Relaxed structures from a DFT study of W at the Σ5 (310)[001] symmetric tilt grain boundary in fcc Rh

They can include metastable forms and reference structures, such as a clean host or a free molecule. Learned potentials proposed many of the starting structures, and made any amorphous part.

A periodic cell (Rh151W), relaxed in r2SCAN with the first 24 atoms held:
152
Lattice="7.6012 6.0093 0 -7.6012 6.0093 0 0 0 23.541" pbc="T T T"
Rh -1.9 2.79 0.584
Rh 1.9 2.79 0.584
Rh -1.9 8.799 0.584
Rh 1.9 8.799 0.584
Rh 0 0.885 0.99
Rh -3.801 6.894 0.99
Rh 0 6.894 0.99
Rh 3.801 6.894 0.99
Rh -5.701 5.105 1.767
Rh -1.9 5.105 1.767
Rh 1.9 5.105 1.767
Rh 5.701 5.105 1.767
Rh -1.9 2.1 21.774
Rh 1.9 2.1 21.774
Rh -1.9 8.109 21.774
Rh 1.9 8.109 21.774
Rh -3.8 3.89 22.551
Rh 0 3.889 22.551
Rh 3.8 3.89 22.551
Rh 0 9.899 22.551
Rh -5.701 5.795 22.957
Rh -1.9 5.795 22.957
Rh 1.9 5.794 22.957
Rh 5.701 5.795 22.957
Rh -3.801 3.299 2.266
Rh 0.001 3.303 2.262
Rh 3.801 3.297 2.27
Rh -0.001 9.311 2.262
Rh -1.895 1.504 2.853
Rh 1.9 1.503 2.857
Rh -1.896 7.512 2.857
Rh 1.896 7.513 2.854
Rh -3.801 5.697 3.485
Rh 0.001 5.692 3.486
Rh 3.799 5.711 3.463
Rh -0.002 11.701 3.486
Rh -1.901 3.893 4.109
Rh 1.902 3.893 4.114
Rh -1.903 9.902 4.114
Rh 1.9 9.902 4.109
Rh -0.012 2.094 4.67
Rh -3.8 8.105 4.684
Rh 0.013 8.104 4.671
Rh 3.801 8.1 4.686
Rh -5.701 6.317 5.266
Rh -1.903 6.316 5.266
Rh 1.902 6.311 5.266
Rh 5.698 6.31 5.265
Rh -3.802 4.486 5.878
Rh 0 4.51 5.89
Rh 3.799 4.485 5.902
Rh -0.004 10.519 5.889
Rh -1.898 2.692 6.508
Rh 1.912 2.703 6.516
Rh -1.915 8.712 6.518
Rh 1.892 8.701 6.507
Rh 0.015 0.918 7.083
Rh -3.805 6.931 7.096
Rh -0.021 6.927 7.083
Rh 3.797 6.915 7.082
Rh -5.706 5.122 7.66
Rh -1.9 5.122 7.66
Rh 1.92 5.104 7.664
Rh 5.677 5.104 7.664
Rh -3.803 3.313 8.289
Rh -0.006 3.315 8.287
Rh 0.001 9.325 8.286
W 3.797 3.31 8.359
Rh 1.912 1.516 8.912
Rh -1.919 7.524 8.912
Rh 1.899 7.508 8.919
Rh 5.696 7.508 8.92
Rh -3.803 5.706 9.511
Rh 0.015 5.711 9.51
Rh 3.799 5.704 9.492
Rh -0.02 11.719 9.511
Rh -1.898 3.911 10
Rh 1.881 3.912 10.014
Rh -1.887 9.92 10.014
Rh 1.892 9.92 10
Rh -0.006 2.11 10.781
Rh -3.802 8.139 10.758
Rh 0.002 8.118 10.78
Rh 3.799 8.182 10.817
Rh -5.71 6.221 11.187
Rh -1.897 6.221 11.188
Rh 1.907 6.238 11.191
Rh 5.689 6.238 11.192
Rh -1.897 3.223 12.358
Rh 1.899 3.206 12.368
Rh -1.905 9.214 12.368
Rh 1.89 9.232 12.358
Rh -3.807 5.119 12.754
Rh 0.003 5.115 12.757
Rh 3.794 5.114 12.767
Rh -0.016 11.124 12.757
Rh -5.706 6.904 13.54
Rh -1.905 6.904 13.54
Rh 1.898 6.911 13.543
Rh 5.693 6.911 13.543
Rh -0.005 2.704 14.043
Rh -3.805 8.714 14.048
Rh -0.002 8.712 14.044
Rh 3.797 8.716 14.039
Rh -1.903 4.501 14.626
Rh 1.897 4.501 14.626
Rh 5.695 4.502 14.626
Rh 1.893 10.511 14.625
Rh -0.005 0.307 15.255
Rh -3.804 6.313 15.255
Rh -0.001 6.316 15.256
Rh 3.797 6.317 15.258
Rh -1.903 2.112 15.885
Rh 1.899 2.111 15.884
Rh -1.902 8.12 15.884
Rh 1.9 8.122 15.885
Rh -3.803 3.908 16.458
Rh -0.002 3.908 16.459
Rh 3.798 3.908 16.461
Rh -0.002 9.917 16.459
Rh -5.705 5.699 17.035
Rh -1.904 5.699 17.035
Rh 1.897 5.699 17.037
Rh 5.698 5.698 17.037
Rh -0.003 1.499 17.658
Rh -3.803 7.508 17.657
Rh -0.002 7.508 17.658
Rh 3.799 7.509 17.659
Rh -1.902 3.309 18.28
Rh 1.899 3.309 18.28
Rh -1.901 9.318 18.28
Rh 1.899 9.319 18.281
Rh -3.803 5.1 18.856
Rh -0.003 5.101 18.857
Rh 3.798 5.1 18.857
Rh -0.003 11.109 18.857
Rh -5.705 6.896 19.432
Rh -1.904 6.896 19.432
Rh 1.897 6.895 19.432
Rh 5.697 6.896 19.432
Rh -0.002 2.692 20.06
Rh -3.803 8.701 20.06
Rh -0.002 8.701 20.06
Rh 3.799 8.701 20.06
Rh -5.701 4.507 20.689
Rh -1.901 4.507 20.689
Rh 1.9 4.507 20.689
Rh 5.701 4.507 20.689
Rh -0.001 0.293 21.274
Rh -3.801 6.303 21.274
Rh -0.001 6.303 21.275
Rh 3.8 6.303 21.275

A periodic cell (Rh151W), relaxed in r2SCAN with the first 24 atoms held:
152
Lattice="7.6012 6.0093 0 -7.6012 6.0093 0 0 0 23.541" pbc="T T T"
Rh -1.9 2.79 0.584
Rh 1.9 2.79 0.584
Rh -1.9 8.799 0.584
Rh 1.9 8.799 0.584
Rh 0 0.885 0.99
Rh -3.801 6.894 0.99
Rh 0 6.894 0.99
Rh 3.801 6.894 0.99
Rh -5.701 5.105 1.767
Rh -1.9 5.105 1.767
Rh 1.9 5.105 1.767
Rh 5.701 5.105 1.767
Rh -1.9 2.1 21.774
Rh 1.9 2.1 21.774
Rh -1.9 8.109 21.774
Rh 1.9 8.109 21.774
Rh -3.8 3.89 22.551
Rh 0 3.889 22.551
Rh 3.8 3.89 22.551
Rh 0 9.899 22.551
Rh -5.701 5.795 22.957
Rh -1.9 5.795 22.957
Rh 1.9 5.794 22.957
Rh 5.701 5.795 22.957
Rh -3.801 3.302 2.266
Rh 0 3.299 2.268
Rh 3.801 3.299 2.267
Rh 0.001 9.308 2.268
Rh -1.901 1.503 2.854
Rh 1.9 1.504 2.853
Rh -1.898 7.514 2.853
Rh 1.903 7.512 2.854
Rh -3.802 5.699 3.48
Rh 0.003 5.701 3.48
Rh 3.8 5.698 3.487
Rh -0.005 11.71 3.48
Rh -1.899 3.896 4.109
Rh 1.899 3.894 4.114
Rh -1.9 9.905 4.114
Rh 1.897 9.905 4.11
Rh -0.004 2.096 4.69
Rh -3.8 8.106 4.687
Rh 0.004 8.106 4.691
Rh 3.8 8.122 4.666
Rh -5.705 6.317 5.26
Rh -1.899 6.316 5.26
Rh 1.907 6.32 5.271
Rh 5.693 6.319 5.272
Rh -3.802 4.505 5.885
Rh -0.011 4.506 5.875
Rh 3.799 4.505 5.884
Rh 0.007 10.516 5.875
Rh -1.907 2.696 6.506
Rh 1.899 2.699 6.506
Rh -1.905 8.708 6.507
Rh 1.902 8.706 6.507
Rh -0.004 0.912 7.088
Rh -3.804 6.896 7.074
Rh -0.004 6.922 7.088
Rh 3.797 6.898 7.136
Rh -5.712 5.117 7.66
Rh -1.896 5.117 7.66
Rh 1.913 5.126 7.671
Rh 5.681 5.126 7.672
Rh -3.804 3.326 8.29
Rh 0.016 3.333 8.285
Rh 3.797 3.326 8.29
Rh -0.023 9.343 8.285
Rh 1.899 1.51 8.916
Rh -1.908 7.519 8.917
Rh 1.913 7.501 8.921
Rh 5.68 7.501 8.921
Rh -3.804 5.719 9.503
Rh -0.002 5.718 9.508
Rh -0.005 11.728 9.508
W 3.797 5.747 9.569
Rh -1.893 3.913 10.005
Rh 1.924 3.931 10.013
Rh -1.933 9.942 10.014
Rh 1.886 9.923 10.005
Rh -0.013 2.111 10.775
Rh -3.803 8.134 10.781
Rh 0.009 8.122 10.774
Rh 3.797 8.143 10.775
Rh -5.707 6.229 11.188
Rh -1.901 6.229 11.189
Rh 1.873 6.252 11.197
Rh 5.721 6.252 11.197
Rh -1.897 3.202 12.357
Rh 1.89 3.201 12.359
Rh -1.896 9.21 12.359
Rh 1.891 9.212 12.357
Rh 3.795 5.106 12.717
Rh -3.807 5.108 12.75
Rh -0.01 5.097 12.767
Rh -0.002 11.104 12.765
Rh -5.706 6.897 13.543
Rh -1.905 6.896 13.543
Rh 1.902 6.898 13.558
Rh 5.691 6.898 13.557
Rh -0.003 2.692 14.045
Rh -3.804 8.706 14.037
Rh -0.004 8.701 14.045
Rh 3.797 8.708 14.039
Rh -1.906 4.492 14.625
Rh 1.9 4.492 14.621
Rh -1.909 10.502 14.621
Rh 1.897 10.501 14.625
Rh -0.003 0.297 15.256
Rh -3.804 6.308 15.254
Rh -0.002 6.307 15.257
Rh 3.798 6.309 15.259
Rh -1.901 2.107 15.888
Rh 1.901 2.105 15.883
Rh -1.902 8.114 15.883
Rh 1.9 8.117 15.889
Rh -3.803 3.902 16.459
Rh -0.002 3.901 16.459
Rh 3.799 3.901 16.457
Rh -0.001 9.911 16.459
Rh -5.704 5.693 17.036
Rh -1.903 5.693 17.036
Rh 1.896 5.692 17.035
Rh 5.698 5.692 17.035
Rh -0.001 1.494 17.659
Rh -3.803 7.504 17.657
Rh -0.003 7.504 17.659
Rh 3.799 7.503 17.66
Rh -1.901 3.305 18.28
Rh 1.899 3.305 18.279
Rh -1.901 9.314 18.279
Rh 1.898 9.315 18.28
Rh -3.803 5.097 18.857
Rh -0.003 5.097 18.857
Rh 3.798 5.096 18.856
Rh -0.002 11.106 18.857
Rh -5.704 6.893 19.432
Rh -1.904 6.893 19.432
Rh 1.897 6.892 19.432
Rh 5.698 6.892 19.432
Rh -0.002 2.689 20.06
Rh -3.803 8.698 20.06
Rh -0.002 8.699 20.061
Rh 3.799 8.698 20.059
Rh -1.901 4.505 20.689
Rh 1.9 4.505 20.689
Rh -1.901 10.515 20.689
Rh 1.901 10.515 20.689
Rh 0 0.292 21.274
Rh -3.801 6.301 21.275
Rh -0.001 6.302 21.274
Rh 3.8 6.301 21.274

A periodic cell (Rh151W), relaxed in r2SCAN with the first 24 atoms held:
152
Lattice="7.6012 6.0093 0 -7.6012 6.0093 0 0 0 23.541" pbc="T T T"
Rh -1.9 2.79 0.584
Rh 1.9 2.79 0.584
Rh -1.9 8.799 0.584
Rh 1.9 8.799 0.584
Rh 0 0.885 0.99
Rh -3.801 6.894 0.99
Rh 0 6.894 0.99
Rh 3.801 6.894 0.99
Rh -5.701 5.105 1.767
Rh -1.9 5.105 1.767
Rh 1.9 5.105 1.767
Rh 5.701 5.105 1.767
Rh -1.9 2.1 21.774
Rh 1.9 2.1 21.774
Rh -1.9 8.109 21.774
Rh 1.9 8.109 21.774
Rh -3.8 3.89 22.551
Rh 0 3.889 22.551
Rh 3.8 3.89 22.551
Rh 0 9.899 22.551
Rh -5.701 5.795 22.957
Rh -1.9 5.795 22.957
Rh 1.9 5.794 22.957
Rh 5.701 5.795 22.957
Rh -3.801 3.295 2.267
Rh 0 3.296 2.267
Rh 3.801 3.297 2.265
Rh 0 9.306 2.265
Rh -5.698 7.51 2.85
Rh -1.899 1.503 2.853
Rh -1.899 7.51 2.852
Rh 1.9 7.509 2.85
Rh -3.803 5.693 3.484
Rh 0.001 5.693 3.484
Rh 3.799 5.692 3.48
Rh -0.001 11.702 3.48
Rh -1.901 3.889 4.114
Rh 1.902 3.884 4.111
Rh -1.901 9.906 4.097
Rh 1.897 9.892 4.111
Rh -0.001 2.091 4.686
Rh -3.8 8.098 4.688
Rh 0 8.098 4.688
Rh 3.801 8.101 4.685
Rh -5.717 6.303 5.245
Rh 1.915 6.304 5.247
Rh -1.901 6.306 5.257
Rh 5.7 6.303 5.262
Rh -3.802 4.498 5.886
Rh -0.004 4.499 5.886
Rh 3.799 4.491 5.889
Rh -0.002 10.501 5.888
Rh -1.903 2.669 6.499
Rh 1.899 2.689 6.508
Rh -1.902 8.679 6.513
Rh 1.896 8.698 6.508
Rh 0.002 0.889 7.084
Rh -3.791 6.909 7.098
Rh -0.017 6.909 7.099
Rh 3.792 6.898 7.084
Rh -5.691 5.119 7.655
Rh -1.904 5.128 7.67
Rh 1.884 5.118 7.654
Rh 5.698 5.105 7.658
Rh -3.812 3.302 8.286
Rh 0.004 3.302 8.286
Rh 3.818 3.284 8.299
Rh -0.021 9.293 8.297
Rh -5.712 7.492 8.92
W -1.903 7.492 8.941
Rh 1.902 7.492 8.92
Rh 5.697 7.497 8.916
Rh -3.79 5.713 9.493
Rh -0.017 5.712 9.494
Rh 3.802 5.699 9.501
Rh -0.007 11.709 9.502
Rh -1.904 3.885 9.993
Rh 1.925 3.881 10.004
Rh -1.902 9.906 9.994
Rh 1.87 9.891 10.005
Rh 0.006 2.116 10.783
Rh -3.785 8.076 10.766
Rh -0.019 8.075 10.765
Rh 3.79 8.125 10.784
Rh -5.712 6.202 11.185
Rh -1.904 6.18 11.198
Rh 1.905 6.2 11.184
Rh 5.697 6.239 11.197
Rh -1.904 3.229 12.354
Rh 1.883 3.241 12.362
Rh -1.904 9.235 12.353
Rh 1.909 9.251 12.362
Rh -3.809 5.138 12.773
Rh -0.005 5.138 12.773
Rh 3.797 5.129 12.766
Rh -0.011 11.139 12.766
Rh -5.707 6.925 13.533
Rh -1.905 6.926 13.544
Rh 1.897 6.925 13.533
Rh 5.696 6.926 13.545
Rh -0.008 2.722 14.045
Rh -3.809 8.729 14.034
Rh 0.001 8.73 14.034
Rh 3.801 8.731 14.045
Rh -5.707 4.519 14.632
Rh -1.905 4.516 14.627
Rh 1.897 4.519 14.631
Rh 5.697 4.512 14.625
Rh -0.004 0.321 15.254
Rh -3.804 6.33 15.254
Rh -0.003 6.33 15.253
Rh 3.798 6.33 15.254
Rh -1.902 2.125 15.886
Rh 1.899 2.124 15.881
Rh -1.902 8.137 15.886
Rh 1.899 8.133 15.882
Rh -3.803 3.919 16.461
Rh -0.002 3.919 16.461
Rh 3.798 3.919 16.458
Rh -0.002 9.928 16.458
Rh -5.704 5.71 17.036
Rh -1.904 5.71 17.036
Rh 1.896 5.71 17.036
Rh 5.697 5.709 17.035
Rh -0.002 1.508 17.658
Rh -3.803 7.518 17.657
Rh -0.002 7.518 17.657
Rh 3.798 7.517 17.658
Rh -1.902 3.317 18.282
Rh 1.899 3.317 18.279
Rh -1.902 9.326 18.279
Rh 1.899 9.326 18.279
Rh -3.803 5.107 18.857
Rh -0.003 5.107 18.857
Rh 3.798 5.107 18.857
Rh -0.003 11.116 18.857
Rh -5.704 6.902 19.432
Rh -1.904 6.902 19.431
Rh 1.896 6.901 19.431
Rh 5.697 6.901 19.431
Rh -0.002 2.696 20.061
Rh -3.803 8.705 20.061
Rh -0.002 8.706 20.061
Rh 3.799 8.706 20.061
Rh -5.701 4.51 20.689
Rh -1.901 4.51 20.689
Rh 1.9 4.51 20.689
Rh 5.701 4.509 20.689
Rh -0.001 0.296 21.274
Rh -3.801 6.306 21.275
Rh -0.001 6.306 21.275
Rh 3.8 6.306 21.274

A periodic cell (Rh151W), relaxed in r2SCAN with the first 24 atoms held:
152
Lattice="7.6012 6.0093 0 -7.6012 6.0093 0 0 0 23.541" pbc="T T T"
Rh -1.9 2.79 0.584
Rh 1.9 2.79 0.584
Rh -1.9 8.799 0.584
Rh 1.9 8.799 0.584
Rh 0 0.885 0.99
Rh -3.801 6.894 0.99
Rh 0 6.894 0.99
Rh 3.801 6.894 0.99
Rh -5.701 5.105 1.767
Rh -1.9 5.105 1.767
Rh 1.9 5.105 1.767
Rh 5.701 5.105 1.767
Rh -1.9 2.1 21.774
Rh 1.9 2.1 21.774
Rh -1.9 8.109 21.774
Rh 1.9 8.109 21.774
Rh -3.8 3.89 22.551
Rh 0 3.889 22.551
Rh 3.8 3.89 22.551
Rh 0 9.899 22.551
Rh -5.701 5.795 22.957
Rh -1.9 5.795 22.957
Rh 1.9 5.794 22.957
Rh 5.701 5.795 22.957
Rh -3.8 3.298 2.264
Rh -0.001 3.298 2.264
Rh 3.801 3.296 2.265
Rh 0 9.306 2.266
Rh -1.899 1.504 2.858
Rh -5.7 7.509 2.852
Rh -1.899 7.508 2.854
Rh 1.902 7.509 2.852
Rh -3.803 5.694 3.481
Rh 0 5.694 3.482
Rh 3.802 5.692 3.481
Rh -0.002 11.702 3.481
Rh -1.901 3.893 4.109
Rh 1.902 3.889 4.106
Rh -1.901 9.895 4.112
Rh 1.898 9.898 4.106
Rh -0.001 2.091 4.683
Rh -3.802 8.101 4.689
Rh 0.003 8.101 4.69
Rh 3.801 8.1 4.683
Rh 5.7 6.316 5.249
Rh -5.705 6.303 5.265
Rh -1.901 6.313 5.265
Rh 1.902 6.304 5.266
Rh -3.804 4.5 5.883
Rh 0.001 4.5 5.883
Rh 3.798 4.496 5.889
Rh -0.001 10.505 5.89
Rh -1.903 2.684 6.505
Rh 1.878 2.682 6.48
Rh -1.903 8.696 6.504
Rh 1.92 8.691 6.481
Rh -0.002 0.894 7.086
Rh -3.807 6.909 7.085
Rh -0.001 6.909 7.085
Rh 3.796 6.903 7.087
Rh -1.903 5.091 7.647
Rh -5.708 5.108 7.663
Rh 1.902 5.108 7.663
Rh 5.698 5.102 7.671
Rh -3.81 3.3 8.286
Rh 0.004 3.301 8.286
Rh 3.824 3.309 8.323
Rh -0.029 9.318 8.323
Rh -5.681 7.516 8.913
Rh -1.905 7.501 8.922
Rh 1.873 7.515 8.912
Rh 5.697 7.499 8.918
Rh -3.809 5.702 9.498
Rh 0.001 5.702 9.5
Rh 3.815 5.694 9.516
Rh -0.02 11.704 9.517
Rh -1.903 3.893 9.994
Rh 1.894 3.9 10.008
W -1.902 9.904 10.007
Rh 1.9 9.909 10.008
Rh 0.007 2.112 10.777
Rh -3.77 8.136 10.796
Rh -0.035 8.136 10.794
Rh 3.791 8.122 10.777
Rh -5.714 6.215 11.187
Rh -1.904 6.205 11.182
Rh 1.907 6.215 11.188
Rh 5.697 6.218 11.195
Rh -1.904 3.223 12.352
Rh 1.892 3.22 12.357
Rh 1.901 9.229 12.357
Rh -1.905 9.278 12.366
Rh -3.809 5.126 12.759
Rh -0.006 5.127 12.759
Rh 3.781 5.134 12.777
Rh 0.005 11.143 12.776
Rh -5.702 6.917 13.538
Rh -1.906 6.921 13.527
Rh 1.892 6.917 13.538
Rh 5.696 6.919 13.553
Rh -0.006 2.716 14.041
Rh -3.807 8.725 14.038
Rh -0.001 8.725 14.038
Rh 3.799 8.726 14.04
Rh -5.704 4.512 14.626
Rh -1.905 4.51 14.626
Rh 1.894 4.512 14.626
Rh 5.697 4.523 14.642
Rh -0.007 6.327 15.25
Rh 0 0.317 15.257
Rh -3.8 6.327 15.25
Rh 3.794 6.327 15.257
Rh -1.902 2.125 15.886
Rh 1.899 2.121 15.883
Rh -1.902 8.131 15.878
Rh 1.899 8.13 15.883
Rh -3.803 3.916 16.459
Rh -0.002 3.916 16.459
Rh 3.798 3.916 16.459
Rh -0.002 9.925 16.459
Rh -5.702 5.706 17.035
Rh -1.904 5.707 17.033
Rh 1.894 5.706 17.035
Rh 5.697 5.711 17.041
Rh -0.001 1.507 17.658
Rh -3.803 7.515 17.655
Rh -0.003 7.516 17.655
Rh 3.797 7.516 17.658
Rh -1.902 3.315 18.282
Rh 1.899 3.315 18.281
Rh -1.902 9.324 18.279
Rh 1.899 9.324 18.281
Rh -3.803 5.105 18.857
Rh -0.003 5.105 18.856
Rh 3.797 5.106 18.857
Rh -0.002 11.115 18.857
Rh -5.704 6.9 19.431
Rh -1.904 6.9 19.43
Rh 1.895 6.9 19.431
Rh 5.697 6.9 19.432
Rh -0.002 2.695 20.061
Rh -3.802 8.704 20.06
Rh -0.002 8.704 20.059
Rh 3.799 8.705 20.061
Rh -5.701 4.51 20.689
Rh -1.9 4.51 20.689
Rh 1.9 4.51 20.689
Rh 5.7 4.51 20.689
Rh 0 0.296 21.274
Rh -3.801 6.305 21.274
Rh -0.001 6.305 21.274
Rh 3.8 6.305 21.274

A periodic cell (Rh151W), relaxed in r2SCAN with the first 24 atoms held:
152
Lattice="7.6012 6.0093 0 -7.6012 6.0093 0 0 0 23.541" pbc="T T T"
Rh -1.9 2.79 0.584
Rh 1.9 2.79 0.584
Rh -1.9 8.799 0.584
Rh 1.9 8.799 0.584
Rh 0 0.885 0.99
Rh -3.801 6.894 0.99
Rh 0 6.894 0.99
Rh 3.801 6.894 0.99
Rh -5.701 5.105 1.767
Rh -1.9 5.105 1.767
Rh 1.9 5.105 1.767
Rh 5.701 5.105 1.767
Rh -1.9 2.1 21.774
Rh 1.9 2.1 21.774
Rh -1.9 8.109 21.774
Rh 1.9 8.109 21.774
Rh -3.8 3.89 22.551
Rh 0 3.889 22.551
Rh 3.8 3.89 22.551
Rh 0 9.899 22.551
Rh -5.701 5.795 22.957
Rh -1.9 5.795 22.957
Rh 1.9 5.794 22.957
Rh 5.701 5.795 22.957
Rh -3.801 3.301 2.266
Rh 0 3.301 2.267
Rh 3.799 3.299 2.266
Rh 0.002 9.308 2.266
Rh -1.899 1.507 2.852
Rh 1.902 1.505 2.852
Rh -1.899 7.516 2.854
Rh 1.901 7.514 2.852
Rh -3.8 5.7 3.482
Rh -0.003 5.701 3.482
Rh 3.799 5.701 3.481
Rh 0 11.711 3.48
Rh -1.901 3.896 4.112
Rh 1.897 3.896 4.111
Rh -1.901 9.911 4.111
Rh 1.902 9.905 4.111
Rh 0.001 2.102 4.686
Rh -3.8 8.11 4.685
Rh -0.001 8.11 4.686
Rh 3.799 8.111 4.685
Rh -5.699 6.322 5.259
Rh -1.902 6.32 5.268
Rh 1.896 6.322 5.259
Rh 5.7 6.323 5.261
Rh -3.802 4.514 5.892
Rh -0.002 4.514 5.892
Rh 3.796 4.511 5.882
Rh 0 10.521 5.882
Rh -1.903 2.706 6.508
Rh 1.901 2.696 6.511
Rh -1.903 8.726 6.485
Rh 1.895 8.707 6.511
Rh -0.002 0.913 7.081
Rh -3.803 6.922 7.093
Rh -0.005 6.922 7.093
Rh 3.796 6.922 7.08
Rh -5.717 5.123 7.641
Rh 1.911 5.122 7.642
Rh -1.903 5.128 7.668
Rh 5.697 5.116 7.658
Rh -3.801 3.322 8.291
Rh -0.006 3.323 8.291
Rh 3.794 3.317 8.295
Rh 0 9.327 8.294
Rh 1.899 1.513 8.921
Rh -1.905 7.511 8.939
Rh 1.893 7.522 8.921
Rh 5.696 7.488 8.896
Rh 3.797 5.718 9.495
Rh -0.003 11.729 9.494
Rh -3.791 5.716 9.56
Rh -0.019 5.716 9.561
Rh -1.905 3.932 10.01
Rh 1.878 3.932 10.003
Rh -1.904 9.923 10.014
Rh 1.915 9.941 10.003
Rh -0.01 2.126 10.767
Rh -3.78 8.104 10.819
Rh -0.025 8.105 10.818
Rh 3.806 8.135 10.767
Rh -5.74 6.245 11.191
Rh 1.932 6.246 11.191
Rh 5.698 6.228 11.186
W -1.904 6.271 11.194
Rh -1.904 3.195 12.359
Rh 1.896 3.206 12.351
Rh -1.903 9.224 12.367
Rh 1.899 9.216 12.351
Rh -3.78 5.126 12.655
Rh -0.031 5.124 12.653
Rh 3.794 5.102 12.763
Rh -0.006 11.111 12.764
Rh -5.704 6.898 13.546
Rh -1.906 6.875 13.539
Rh 1.894 6.898 13.545
Rh 5.696 6.894 13.543
Rh 0 2.691 14.038
Rh -3.805 8.704 14.043
Rh -0.003 8.705 14.043
Rh 3.793 8.7 14.039
Rh -1.905 4.486 14.614
Rh 1.895 4.489 14.629
Rh -1.905 10.499 14.634
Rh 1.896 10.498 14.628
Rh -0.002 0.297 15.255
Rh -3.81 6.307 15.252
Rh 0.003 6.306 15.252
Rh 3.797 6.307 15.255
Rh -1.901 2.106 15.881
Rh 1.9 2.103 15.882
Rh -1.901 8.13 15.906
Rh 1.898 8.112 15.882
Rh -3.802 3.901 16.452
Rh -0.003 3.901 16.453
Rh 3.795 3.905 16.457
Rh 0.002 9.915 16.458
Rh -5.703 5.692 17.038
Rh -1.904 5.695 17.026
Rh 1.897 5.692 17.038
Rh 5.697 5.696 17.039
Rh -0.003 1.494 17.657
Rh -3.804 7.503 17.658
Rh -0.002 7.502 17.658
Rh 3.799 7.504 17.657
Rh -1.902 3.305 18.278
Rh 1.897 3.304 18.279
Rh -1.902 9.318 18.277
Rh 1.902 9.313 18.279
Rh -3.802 5.096 18.855
Rh -0.004 5.096 18.855
Rh 3.796 5.098 18.858
Rh 0 11.107 18.858
Rh -5.705 6.893 19.433
Rh -1.904 6.893 19.429
Rh 1.897 6.893 19.433
Rh 5.697 6.894 19.432
Rh -0.002 2.689 20.06
Rh -3.804 8.698 20.06
Rh 0 8.698 20.059
Rh 3.799 8.698 20.06
Rh -5.7 4.506 20.689
Rh -1.901 4.505 20.688
Rh 1.899 4.506 20.689
Rh -1.901 10.512 20.682
Rh -0.002 0.292 21.275
Rh -3.801 6.302 21.274
Rh -0.001 6.301 21.273
Rh 3.801 6.301 21.276
